Relaxed structures from a DFT study of a vacancy of O at the 180° domain wall on (21-30) in wurtzite ZnO

They can include metastable forms and reference structures, such as a clean host or a free molecule. Learned potentials proposed many of the starting structures, and made any amorphous part.

The defect with the wall at one place (O107Zn108, charge +2), relaxed in r2SCAN+rVV10:
215
Lattice="10.3901 0 0 0 8.5351 0 -0.0003 3.0373 28.6637" pbc="T T T"
O 2.867 0.247 0.387
Zn 4.893 0.246 0.391
O 8.062 0.248 0.392
Zn 10.088 0.247 0.394
O 0.273 2.053 0.749
O 5.465 2.054 0.748
Zn 2.299 2.053 0.754
Zn 7.492 2.053 0.756
O 2.874 5.739 1.463
Zn 4.898 5.733 1.465
O 8.069 5.74 1.466
Zn 10.093 5.732 1.467
O 0.301 7.555 1.784
Zn 2.272 7.559 1.774
O 5.494 7.556 1.785
Zn 7.465 7.559 1.776
O 2.899 2.687 2.499
Zn 4.868 2.681 2.484
O 8.094 2.687 2.501
Zn 10.063 2.68 2.484
Zn 2.274 4.511 2.837
Zn 7.469 4.511 2.839
O 0.304 4.501 2.852
O 5.499 4.503 2.852
O 2.902 8.176 3.547
Zn 4.869 8.174 3.534
O 8.096 8.177 3.548
Zn 10.064 8.173 3.531
O 0.305 1.459 3.903
Zn 2.274 1.463 3.891
O 5.499 1.461 3.903
Zn 7.468 1.463 3.891
O 2.904 5.122 4.612
Zn 4.872 5.119 4.595
O 8.099 5.122 4.613
Zn 10.067 5.117 4.594
O 0.308 6.945 4.941
O 5.501 6.947 4.948
Zn 2.279 6.95 4.927
Zn 7.471 6.95 4.927
Zn 4.873 2.072 5.64
Zn 10.068 2.069 5.639
O 2.903 2.075 5.666
O 8.099 2.075 5.666
O 0.307 3.893 6.013
Zn 2.276 3.901 5.99
O 5.5 3.898 6.016
Zn 7.469 3.9 5.991
O 2.902 7.563 6.71
Zn 4.872 7.563 6.681
O 8.097 7.564 6.709
Zn 10.064 7.563 6.667
Zn 2.273 0.85 7.04
Zn 7.466 0.852 7.04
O 0.302 0.847 7.072
O 5.497 0.851 7.071
Zn 4.866 4.512 7.746
Zn 10.063 4.505 7.74
O 2.896 4.513 7.778
O 8.095 4.514 7.777
O 0.303 6.336 8.095
Zn 2.272 6.342 8.079
O 5.489 6.341 8.117
Zn 7.454 6.338 8.069
O 2.882 1.457 8.835
Zn 4.851 1.469 8.791
O 8.093 1.46 8.83
Zn 10.059 1.467 8.791
Zn 2.257 3.282 9.133
Zn 7.454 3.282 9.131
O 0.289 3.291 9.191
O 5.489 3.288 9.179
Zn 4.855 6.963 9.839
Zn 10.037 6.97 9.786
O 2.884 6.959 9.878
O 8.08 6.962 9.865
Zn 2.261 8.78 10.22
O 5.469 8.784 10.236
Zn 7.431 8.777 10.192
O 0.284 8.773 10.255
O 2.901 3.893 10.928
Zn 4.876 3.91 10.909
O 8.07 3.905 10.935
Zn 10.029 3.935 10.898
O 0.28 5.745 11.231
Zn 2.334 5.702 11.214
Zn 7.467 5.727 11.201
O 5.452 5.741 11.272
Zn 10.009 9.484 11.903
O 2.847 9.384 12.007
Zn 4.88 9.418 11.953
O 8.025 9.402 11.976
O 0.273 2.729 12.327
Zn 2.339 2.677 12.293
Zn 7.45 2.683 12.292
O 5.438 2.698 12.356
Zn 0.387 6.722 12.814
O 2.294 6.345 13.133
O 7.579 6.345 13.103
Zn 5.472 6.375 13.089
Zn 2.942 8.155 13.523
O 4.953 8.176 13.502
Zn 8.041 8.185 13.493
O 10.089 8.268 13.543
Zn 0.396 2.918 14.187
O 2.318 3.298 14.203
Zn 5.469 3.273 14.202
O 7.576 3.275 14.187
Zn 2.948 5.123 14.513
O 4.947 5.136 14.531
Zn 7.747 5.12 14.519
Zn 0.364 8.76 15.318
O 2.32 8.79 15.256
Zn 5.548 8.788 15.258
O 7.519 8.774 15.259
Zn 2.971 2.08 15.628
O 4.93 2.081 15.614
Zn 8.1 2.067 15.635
O 10.088 2.074 15.675
O 2.361 5.732 16.294
Zn 5.517 5.747 16.347
O 7.532 5.725 16.302
Zn 0.524 5.863 16.74
Zn 2.991 7.594 16.683
O 4.942 7.575 16.667
Zn 8.116 7.566 16.693
O 10.099 7.565 16.691
Zn 0.375 2.683 17.448
O 2.329 2.676 17.366
Zn 5.547 2.674 17.409
O 7.513 2.678 17.375
O 4.94 4.512 17.718
O 10.097 4.502 17.735
Zn 2.989 4.482 17.757
Zn 8.116 4.5 17.754
O 2.3 8.157 18.408
O 7.516 8.164 18.429
Zn 0.338 8.213 18.518
Zn 5.547 8.172 18.47
Zn 2.942 9.983 18.812
O 4.905 9.993 18.777
Zn 8.118 9.997 18.819
O 10.091 10.015 18.799
O 2.294 5.115 19.454
Zn 5.54 5.123 19.523
O 7.509 5.118 19.481
Zn 0.331 5.105 19.582
O 4.897 6.944 19.826
O 10.097 6.937 19.831
Zn 2.931 6.941 19.857
Zn 8.123 6.945 19.872
O 2.295 10.601 20.531
O 7.485 10.601 20.545
Zn 0.33 10.6 20.601
Zn 5.516 10.602 20.574
Zn 2.923 3.894 20.908
O 4.889 3.897 20.878
Zn 8.104 3.89 20.925
O 10.075 3.882 20.91
Zn 0.322 7.549 21.635
O 2.289 7.552 21.581
Zn 5.514 7.554 21.621
O 7.484 7.553 21.594
O 4.883 9.378 21.943
Zn 2.916 9.378 21.971
Zn 8.105 9.379 21.979
O 10.076 9.37 21.952
O 2.285 4.506 22.635
Zn 0.318 4.501 22.694
Zn 5.507 4.504 22.67
O 7.476 4.507 22.651
Zn 2.913 6.333 23.017
O 4.88 6.33 22.993
Zn 8.104 6.331 23.025
O 10.075 6.325 23
Zn 0.311 9.984 23.737
O 2.281 9.99 23.703
Zn 5.505 9.988 23.729
O 7.476 9.99 23.711
O 4.878 3.281 24.045
Zn 2.911 3.282 24.062
Zn 8.104 3.282 24.07
O 10.072 3.275 24.056
Zn 0.314 6.939 24.777
O 2.282 6.941 24.753
Zn 5.508 6.941 24.771
O 7.477 6.942 24.761
Zn 2.912 8.765 25.122
O 4.88 8.763 25.108
Zn 8.106 8.765 25.127
O 10.074 8.76 25.114
Zn 0.313 3.889 25.831
O 2.282 3.899 25.803
Zn 5.506 3.891 25.822
O 7.476 3.9 25.81
Zn 2.912 5.721 26.176
O 4.881 5.715 26.159
Zn 8.107 5.72 26.18
O 10.076 5.713 26.162
Zn 0.314 9.377 26.888
O 2.285 9.38 26.87
Zn 5.508 9.378 26.883
O 7.479 9.381 26.875
Zn 2.881 11.203 27.192
O 4.905 11.197 27.193
Zn 8.075 11.203 27.197
O 10.1 11.195 27.198
Zn 0.286 6.348 27.909
O 2.312 6.347 27.91
Zn 5.48 6.348 27.907
O 7.507 6.348 27.914
Zn 2.885 8.155 28.266
O 4.911 8.155 28.268
Zn 8.08 8.155 28.27
O 10.106 8.153 28.27

The defect with the wall at one place (O107Zn108, charge +2), relaxed in r2SCAN+rVV10:
215
Lattice="10.3901 0 0 0 8.5351 0 -0.0003 3.0373 28.6637" pbc="T T T"
O 2.872 0.249 0.39
Zn 4.899 0.247 0.394
O 8.067 0.249 0.394
Zn 10.093 0.248 0.394
O 0.278 2.054 0.748
O 5.471 2.055 0.75
Zn 2.305 2.056 0.754
Zn 7.498 2.056 0.757
O 2.881 5.743 1.462
Zn 4.905 5.736 1.465
O 8.076 5.743 1.466
Zn 10.1 5.735 1.464
O 0.308 7.557 1.785
Zn 2.279 7.562 1.778
O 5.501 7.558 1.79
Zn 7.472 7.561 1.781
O 2.907 2.69 2.5
Zn 4.876 2.684 2.486
O 8.101 2.69 2.503
Zn 10.071 2.683 2.483
O 0.313 4.504 2.849
Zn 2.283 4.515 2.837
Zn 7.477 4.515 2.84
O 5.507 4.507 2.852
Zn 4.879 8.176 3.54
Zn 10.072 8.175 3.532
O 2.911 8.179 3.55
O 8.104 8.179 3.555
O 0.314 1.462 3.901
Zn 2.284 1.466 3.892
O 5.508 1.465 3.906
Zn 7.477 1.466 3.894
O 2.914 5.128 4.61
Zn 4.882 5.125 4.595
O 8.109 5.128 4.614
Zn 10.077 5.123 4.589
O 0.319 6.949 4.944
Zn 2.29 6.956 4.935
Zn 7.482 6.955 4.938
O 5.512 6.952 4.958
Zn 4.883 2.076 5.645
Zn 10.078 2.072 5.637
O 2.914 2.079 5.667
O 8.109 2.079 5.67
O 0.317 3.897 6.007
Zn 2.287 3.906 5.987
O 5.511 3.903 6.015
Zn 7.48 3.906 5.991
O 2.915 7.57 6.718
Zn 4.885 7.567 6.692
O 8.108 7.566 6.726
Zn 10.077 7.568 6.67
Zn 2.286 0.859 7.046
Zn 7.476 0.857 7.044
O 0.315 0.853 7.071
O 5.507 0.857 7.078
Zn 4.878 4.518 7.743
Zn 10.072 4.509 7.73
O 2.91 4.521 7.771
O 8.104 4.521 7.779
O 0.318 6.336 8.096
Zn 2.29 6.346 8.09
O 5.504 6.345 8.132
Zn 7.471 6.344 8.094
O 2.898 1.474 8.84
Zn 4.869 1.472 8.804
O 8.1 1.465 8.838
Zn 10.068 1.474 8.79
Zn 2.272 3.303 9.137
Zn 7.461 3.289 9.133
O 0.302 3.3 9.18
O 5.497 3.3 9.181
Zn 4.855 6.964 9.848
Zn 10.064 6.976 9.78
O 2.887 6.959 9.891
O 8.101 6.951 9.904
O 0.296 8.781 10.239
Zn 2.271 8.786 10.207
O 5.482 8.783 10.246
Zn 7.444 8.776 10.193
O 2.897 3.934 10.926
Zn 4.868 3.917 10.905
O 8.077 3.91 10.938
Zn 10.036 3.934 10.881
Zn 7.424 5.719 11.236
O 0.295 5.748 11.273
Zn 2.279 5.749 11.281
O 5.478 5.747 11.305
Zn 10.05 9.454 11.932
O 2.871 9.393 12.015
Zn 4.849 9.389 11.982
O 8.089 9.377 11.993
O 0.284 2.731 12.308
Zn 2.348 2.701 12.274
O 5.444 2.683 12.327
Zn 7.462 2.664 12.274
Zn 9.949 6.65 12.729
Zn 4.859 6.395 13.014
O 2.842 6.347 13.074
O 8.085 6.337 13.072
O 0.247 8.25 13.426
Zn 2.302 8.173 13.405
O 5.454 8.186 13.416
Zn 7.458 8.203 13.387
Zn 0.382 2.918 14.167
Zn 5.467 3.248 14.175
O 2.309 3.298 14.197
O 7.564 3.285 14.159
O 5.032 5.12 14.54
Zn 7.627 5.147 14.487
Zn 2.959 5.088 14.56
Zn 0.301 8.762 15.33
O 2.308 8.791 15.268
Zn 5.511 8.785 15.289
O 7.542 8.775 15.255
Zn 2.954 2.064 15.619
O 4.915 2.078 15.603
Zn 8.08 2.075 15.607
O 10.073 2.08 15.658
O 2.344 5.723 16.296
O 7.511 5.727 16.29
Zn 5.504 5.743 16.365
Zn 0.504 5.852 16.736
Zn 2.965 7.595 16.67
O 4.918 7.569 16.67
Zn 8.097 7.563 16.679
O 10.082 7.553 16.688
Zn 0.361 2.678 17.437
O 2.316 2.673 17.358
Zn 5.535 2.672 17.4
O 7.501 2.677 17.359
O 4.921 4.504 17.726
Zn 8.1 4.499 17.736
O 10.082 4.494 17.733
Zn 2.973 4.471 17.769
O 2.287 8.149 18.407
O 7.503 8.16 18.423
Zn 0.326 8.207 18.516
Zn 5.535 8.169 18.474
Zn 2.928 9.976 18.804
O 4.893 9.991 18.77
Zn 8.103 9.995 18.804
O 10.078 10.01 18.789
O 2.278 5.111 19.459
Zn 5.532 5.118 19.526
O 7.5 5.113 19.471
Zn 0.315 5.099 19.58
O 4.887 6.939 19.827
O 10.086 6.933 19.828
Zn 2.921 6.937 19.856
Zn 8.111 6.942 19.865
O 2.286 10.596 20.526
O 7.475 10.596 20.535
Zn 0.319 10.595 20.592
Zn 5.506 10.599 20.568
Zn 2.913 3.888 20.91
O 4.879 3.892 20.88
Zn 8.094 3.886 20.918
O 10.065 3.876 20.91
Zn 0.314 7.546 21.632
O 2.281 7.549 21.581
O 7.476 7.549 21.59
Zn 5.506 7.551 21.621
O 4.876 9.376 21.939
O 10.069 9.367 21.947
Zn 2.908 9.376 21.968
Zn 8.098 9.377 21.972
O 2.279 4.503 22.636
O 7.471 4.503 22.646
Zn 0.311 4.498 22.692
Zn 5.501 4.501 22.671
Zn 2.907 6.33 23.017
O 4.876 6.327 22.994
Zn 8.099 6.329 23.023
O 10.07 6.322 22.998
Zn 0.307 9.982 23.732
O 2.277 9.988 23.701
Zn 5.502 9.986 23.725
O 7.473 9.988 23.706
O 4.875 3.278 24.047
Zn 2.908 3.28 24.063
Zn 8.1 3.28 24.069
O 10.069 3.272 24.056
Zn 0.312 6.938 24.775
O 2.28 6.94 24.753
Zn 5.507 6.939 24.771
O 7.475 6.94 24.759
Zn 2.911 8.764 25.12
O 4.878 8.762 25.107
Zn 8.105 8.764 25.125
O 10.073 8.759 25.111
Zn 0.312 3.888 25.83
O 2.282 3.898 25.804
Zn 5.506 3.89 25.823
O 7.476 3.898 25.81
Zn 2.913 5.72 26.176
O 4.882 5.714 26.16
Zn 8.107 5.72 26.18
O 10.077 5.712 26.162
Zn 0.316 9.377 26.885
O 2.287 9.381 26.869
Zn 5.51 9.378 26.882
O 7.481 9.381 26.873
Zn 2.884 11.204 27.195
O 4.908 11.197 27.196
Zn 8.076 11.204 27.199
O 10.101 11.194 27.198
Zn 0.289 6.348 27.908
O 2.316 6.349 27.91
Zn 5.484 6.348 27.907
O 7.51 6.349 27.914
Zn 2.89 8.157 28.266
O 4.915 8.155 28.268
Zn 8.082 8.157 28.269
O 10.109 8.154 28.268

The defect with the wall at one place (O107Zn108, charge +2), relaxed in r2SCAN+rVV10:
215
Lattice="10.3901 0 0 0 8.5351 0 -0.0003 3.0373 28.6637" pbc="T T T"
O 2.872 0.249 0.393
Zn 4.899 0.247 0.396
O 8.066 0.249 0.398
Zn 10.093 0.247 0.397
O 0.278 2.054 0.748
Zn 2.304 2.056 0.755
O 5.471 2.054 0.75
Zn 7.497 2.056 0.758
O 2.881 5.742 1.466
Zn 4.905 5.734 1.468
O 8.076 5.742 1.47
Zn 10.1 5.734 1.466
O 0.308 7.556 1.788
Zn 2.279 7.561 1.781
O 5.501 7.558 1.791
Zn 7.473 7.561 1.785
O 2.907 2.69 2.5
Zn 4.877 2.683 2.487
O 8.102 2.69 2.504
Zn 10.071 2.682 2.483
Zn 2.284 4.514 2.84
Zn 7.478 4.514 2.844
O 0.314 4.503 2.85
O 5.508 4.505 2.855
Zn 4.88 8.174 3.542
Zn 10.074 8.173 3.536
O 2.912 8.177 3.553
O 8.106 8.177 3.558
O 0.316 1.46 3.899
Zn 2.285 1.465 3.891
O 5.51 1.463 3.906
Zn 7.479 1.466 3.896
O 2.916 5.125 4.614
Zn 4.884 5.122 4.599
O 8.111 5.125 4.619
Zn 10.079 5.12 4.591
O 0.321 6.946 4.947
Zn 2.292 6.953 4.937
Zn 7.485 6.953 4.942
O 5.514 6.95 4.958
Zn 4.887 2.075 5.645
Zn 10.081 2.071 5.635
O 2.917 2.079 5.665
O 8.111 2.079 5.672
O 0.321 3.895 6.008
Zn 2.292 3.904 5.994
O 5.514 3.902 6.021
Zn 7.483 3.905 5.999
O 2.918 7.565 6.721
Zn 4.888 7.563 6.692
O 8.112 7.563 6.729
Zn 10.081 7.563 6.675
Zn 2.291 0.856 7.04
Zn 7.481 0.854 7.046
O 0.319 0.849 7.064
O 5.513 0.854 7.074
Zn 4.883 4.517 7.75
Zn 10.074 4.508 7.73
O 2.914 4.517 7.779
O 8.107 4.519 7.788
O 0.321 6.332 8.104
Zn 2.294 6.342 8.094
O 5.509 6.345 8.133
Zn 7.476 6.345 8.103
O 2.908 1.472 8.83
Zn 4.878 1.47 8.799
O 8.104 1.464 8.84
Zn 10.071 1.473 8.779
Zn 2.281 3.296 9.148
Zn 7.466 3.287 9.145
O 0.308 3.295 9.176
O 5.501 3.295 9.189
Zn 4.86 6.968 9.849
Zn 10.07 6.967 9.793
O 2.89 6.955 9.897
O 8.107 6.954 9.912
O 0.306 8.779 10.223
Zn 2.282 8.788 10.198
O 5.495 8.787 10.246
Zn 7.459 8.784 10.208
O 2.89 3.914 10.942
Zn 4.856 3.911 10.906
O 8.081 3.903 10.95
Zn 10.036 3.935 10.866
Zn 7.418 5.715 11.239
O 0.3 5.742 11.294
Zn 2.284 5.734 11.276
O 5.468 5.741 11.295
Zn 10.072 9.432 11.915
O 2.875 9.403 11.998
Zn 4.848 9.397 11.971
O 8.108 9.401 12.006
O 0.321 2.736 12.311
Zn 2.311 2.706 12.338
Zn 7.431 2.683 12.318
O 5.474 2.693 12.353
Zn 9.903 6.63 12.746
Zn 4.881 6.39 13.02
O 2.868 6.35 13.076
O 8.05 6.335 13.071
O 0.259 8.228 13.404
Zn 2.309 8.188 13.382
O 5.445 8.197 13.404
Zn 7.451 8.201 13.377
Zn 9.992 2.952 13.996
O 2.822 3.296 14.134
Zn 4.92 3.256 14.102
O 8.066 3.311 14.109
Zn 2.779 5.143 14.544
O 5.332 5.132 14.486
Zn 7.416 5.106 14.451
O 7.533 8.778 15.247
Zn 0.318 8.783 15.301
O 2.323 8.763 15.256
Zn 5.499 8.782 15.281
Zn 2.909 2.032 15.648
O 4.933 2.061 15.629
O 10.102 2.069 15.648
Zn 8.035 2.051 15.673
O 2.313 5.719 16.297
O 7.53 5.718 16.294
Zn 5.524 5.742 16.384
Zn 0.458 5.865 16.747
Zn 8.099 7.55 16.66
Zn 2.963 7.591 16.68
O 4.911 7.558 16.666
O 10.088 7.579 16.674
Zn 0.347 2.679 17.415
O 2.306 2.67 17.37
Zn 5.516 2.678 17.406
O 7.486 2.691 17.388
O 4.901 4.511 17.727
Zn 8.101 4.516 17.739
Zn 2.957 4.468 17.776
O 10.084 4.492 17.75
O 2.281 8.149 18.409
O 7.504 8.163 18.409
Zn 0.318 8.218 18.508
Zn 5.536 8.172 18.466
Zn 2.924 9.975 18.816
O 4.887 9.989 18.779
Zn 8.102 9.993 18.818
O 10.075 10.02 18.789
O 2.275 5.117 19.465
Zn 5.526 5.122 19.528
O 7.493 5.118 19.479
Zn 0.312 5.105 19.59
O 4.885 6.945 19.825
O 10.082 6.941 19.824
Zn 2.919 6.942 19.86
Zn 8.105 6.948 19.859
O 2.281 10.6 20.533
O 7.471 10.599 20.544
Zn 0.313 10.6 20.591
Zn 5.502 10.6 20.573
Zn 2.909 3.892 20.914
O 4.875 3.895 20.882
Zn 8.089 3.89 20.921
O 10.061 3.88 20.918
Zn 0.309 7.551 21.629
O 2.277 7.553 21.584
Zn 5.504 7.555 21.62
O 7.474 7.553 21.589
O 4.872 9.378 21.945
O 10.067 9.371 21.949
Zn 2.904 9.378 21.974
Zn 8.095 9.379 21.978
O 2.276 4.506 22.641
Zn 0.307 4.502 22.697
Zn 5.498 4.504 22.672
O 7.467 4.506 22.651
Zn 2.904 6.334 23.018
O 4.873 6.331 22.994
Zn 8.095 6.332 23.021
O 10.067 6.327 22.998
Zn 0.303 9.985 23.734
O 2.274 9.991 23.706
Zn 5.499 9.988 23.729
O 7.469 9.99 23.712
O 4.872 3.281 24.049
Zn 2.905 3.283 24.066
Zn 8.097 3.283 24.071
O 10.066 3.275 24.061
Zn 0.309 6.94 24.775
O 2.278 6.942 24.756
Zn 5.504 6.941 24.771
O 7.473 6.942 24.76
Zn 2.909 8.766 25.124
O 4.876 8.763 25.111
Zn 8.103 8.766 25.128
O 10.071 8.761 25.114
Zn 0.31 3.89 25.833
O 2.28 3.9 25.809
Zn 5.504 3.892 25.825
O 7.474 3.9 25.814
Zn 2.911 5.723 26.177
O 4.88 5.716 26.161
Zn 8.105 5.722 26.18
O 10.075 5.715 26.163
Zn 0.314 9.379 26.887
O 2.285 9.382 26.873
Zn 5.508 9.379 26.885
O 7.479 9.382 26.877
Zn 2.882 11.205 27.197
O 4.906 11.198 27.198
Zn 8.075 11.205 27.201
O 10.099 11.196 27.201
Zn 0.288 6.349 27.909
Zn 5.483 6.349 27.909
O 2.314 6.351 27.912
O 7.509 6.35 27.916
Zn 2.889 8.158 28.269
O 4.915 8.155 28.271
Zn 8.081 8.158 28.273
O 10.108 8.155 28.271

The defect with the wall at one place (O107Zn108, charge +2), relaxed in r2SCAN+rVV10:
215
Lattice="10.3901 0 0 0 8.5351 0 -0.0003 3.0373 28.6637" pbc="T T T"
O 2.874 0.248 0.392
Zn 4.9 0.247 0.395
O 8.068 0.249 0.395
Zn 10.094 0.248 0.397
O 0.279 2.054 0.751
Zn 2.306 2.055 0.756
O 5.473 2.055 0.751
Zn 7.499 2.055 0.759
O 2.882 5.741 1.468
Zn 4.906 5.735 1.469
O 8.076 5.742 1.47
Zn 10.101 5.734 1.469
O 0.308 7.556 1.788
Zn 2.28 7.56 1.779
O 5.502 7.558 1.79
Zn 7.473 7.561 1.783
O 2.907 2.689 2.502
Zn 4.877 2.683 2.487
O 8.101 2.689 2.506
Zn 10.071 2.682 2.485
Zn 2.283 4.513 2.842
Zn 7.477 4.514 2.844
O 0.313 4.503 2.854
O 5.507 4.505 2.856
Zn 4.879 8.175 3.54
Zn 10.072 8.173 3.535
O 2.911 8.177 3.553
O 8.104 8.177 3.557
O 0.314 1.46 3.903
Zn 2.283 1.464 3.893
O 5.509 1.463 3.907
Zn 7.477 1.465 3.898
O 2.913 5.124 4.617
Zn 4.881 5.121 4.599
O 8.108 5.124 4.62
Zn 10.077 5.119 4.595
O 0.318 6.946 4.948
Zn 2.289 6.952 4.935
Zn 7.482 6.952 4.94
O 5.512 6.949 4.955
Zn 4.883 2.074 5.645
Zn 10.077 2.07 5.639
O 2.913 2.077 5.668
O 8.108 2.077 5.675
O 0.316 3.894 6.015
Zn 2.287 3.902 5.996
O 5.51 3.9 6.021
Zn 7.479 3.904 5.999
O 2.913 7.565 6.72
Zn 4.883 7.564 6.688
O 8.108 7.563 6.727
Zn 10.076 7.562 6.674
Zn 2.285 0.855 7.044
Zn 7.476 0.853 7.049
O 0.313 0.848 7.071
O 5.507 0.853 7.076
Zn 4.877 4.514 7.749
Zn 10.069 4.504 7.738
O 2.907 4.514 7.783
O 8.101 4.517 7.789
O 0.315 6.331 8.103
Zn 2.287 6.341 8.091
O 5.503 6.343 8.126
Zn 7.471 6.344 8.098
O 2.9 1.469 8.835
Zn 4.87 1.468 8.8
O 8.095 1.462 8.845
Zn 10.061 1.47 8.786
Zn 7.458 3.287 9.146
O 0.299 3.292 9.188
Zn 2.271 3.293 9.152
O 5.492 3.295 9.19
Zn 4.849 6.968 9.836
Zn 10.064 6.967 9.79
O 2.881 6.957 9.893
O 8.101 6.955 9.905
O 0.295 8.779 10.236
Zn 2.272 8.789 10.207
O 5.486 8.783 10.248
Zn 7.452 8.781 10.217
Zn 4.836 3.908 10.906
Zn 10.035 3.921 10.889
O 2.87 3.91 10.951
O 8.076 3.905 10.95
Zn 7.411 5.716 11.228
O 0.291 5.741 11.29
Zn 2.274 5.737 11.273
O 5.461 5.739 11.28
Zn 10.061 9.444 11.925
O 2.854 9.403 12.007
Zn 4.824 9.402 11.962
O 8.097 9.394 12.015
Zn 2.276 2.705 12.347
O 5.458 2.691 12.344
Zn 7.409 2.675 12.293
O 0.287 2.739 12.36
Zn 9.882 6.629 12.731
Zn 4.878 6.4 12.993
O 8.032 6.345 13.061
O 2.869 6.356 13.063
O 0.277 8.211 13.415
Zn 2.266 8.185 13.409
O 5.464 8.206 13.413
Zn 7.419 8.216 13.426
Zn 9.891 2.952 14.058
Zn 4.891 3.237 14.114
O 2.88 3.291 14.136
O 8.025 3.309 14.116
Zn 7.385 5.124 14.43
O 5.304 5.142 14.475
Zn 2.836 5.155 14.537
O 2.836 8.778 15.172
Zn 4.873 8.803 15.169
O 8.087 8.801 15.158
Zn 10.106 8.796 15.192
O 0.275 2.103 15.54
Zn 2.324 2.067 15.544
O 5.446 2.073 15.546
Zn 7.456 2.048 15.555
O 2.325 5.71 16.285
O 7.526 5.723 16.275
Zn 5.517 5.754 16.372
Zn 0.467 5.853 16.719
Zn 8.074 7.539 16.681
Zn 2.927 7.57 16.718
O 4.926 7.558 16.676
O 10.124 7.569 16.689
Zn 0.321 2.679 17.446
O 2.329 2.672 17.388
Zn 5.502 2.684 17.437
O 7.524 2.685 17.382
O 4.91 4.515 17.719
Zn 8.101 4.509 17.718
O 10.086 4.494 17.738
Zn 2.964 4.463 17.773
O 2.284 8.151 18.427
O 7.505 8.164 18.41
Zn 0.319 8.21 18.504
Zn 5.535 8.172 18.455
Zn 2.929 9.979 18.814
O 4.893 9.988 18.785
Zn 8.104 9.998 18.806
O 10.077 10.011 18.797
O 2.281 5.12 19.46
Zn 5.536 5.126 19.523
O 7.501 5.118 19.464
Zn 0.317 5.108 19.582
O 4.893 6.947 19.826
O 10.085 6.939 19.829
Zn 2.929 6.938 19.872
Zn 8.11 6.945 19.86
O 2.288 10.599 20.537
O 7.478 10.597 20.541
Zn 0.322 10.599 20.597
Zn 5.511 10.601 20.58
Zn 2.915 3.893 20.91
O 4.882 3.897 20.875
Zn 8.095 3.89 20.91
O 10.068 3.881 20.91
Zn 0.314 7.55 21.631
O 2.283 7.553 21.59
Zn 5.51 7.555 21.621
O 7.48 7.553 21.588
O 4.878 9.378 21.948
Zn 2.91 9.379 21.976
Zn 8.101 9.379 21.975
O 10.072 9.37 21.952
O 2.281 4.506 22.638
O 7.473 4.505 22.643
Zn 0.312 4.501 22.692
Zn 5.504 4.504 22.668
Zn 2.91 6.332 23.022
O 4.879 6.33 22.994
Zn 8.101 6.331 23.02
O 10.072 6.326 23
Zn 0.309 9.985 23.737
O 2.279 9.991 23.709
Zn 5.505 9.988 23.731
O 7.475 9.99 23.711
O 4.878 3.282 24.046
Zn 2.911 3.284 24.064
Zn 8.102 3.284 24.066
O 10.072 3.276 24.058
Zn 0.314 6.94 24.776
O 2.283 6.942 24.758
Zn 5.51 6.941 24.771
O 7.479 6.941 24.758
Zn 2.914 8.766 25.126
O 4.881 8.763 25.112
Zn 8.108 8.765 25.127
O 10.076 8.76 25.116
Zn 0.315 3.89 25.831
O 2.285 3.9 25.807
Zn 5.509 3.892 25.823
O 7.479 3.9 25.81
Zn 2.916 5.722 26.179
O 4.885 5.716 26.161
Zn 8.11 5.722 26.18
O 10.079 5.714 26.164
Zn 0.318 9.379 26.889
O 2.29 9.382 26.875
Zn 5.513 9.379 26.886
O 7.484 9.382 26.876
Zn 2.886 11.205 27.196
O 4.91 11.199 27.196
Zn 8.079 11.205 27.198
O 10.104 11.196 27.2
Zn 0.291 6.349 27.91
O 2.318 6.349 27.914
Zn 5.487 6.349 27.909
O 7.513 6.349 27.915
Zn 2.892 8.157 28.27
O 4.918 8.156 28.272
Zn 8.085 8.157 28.272
O 10.111 8.155 28.273
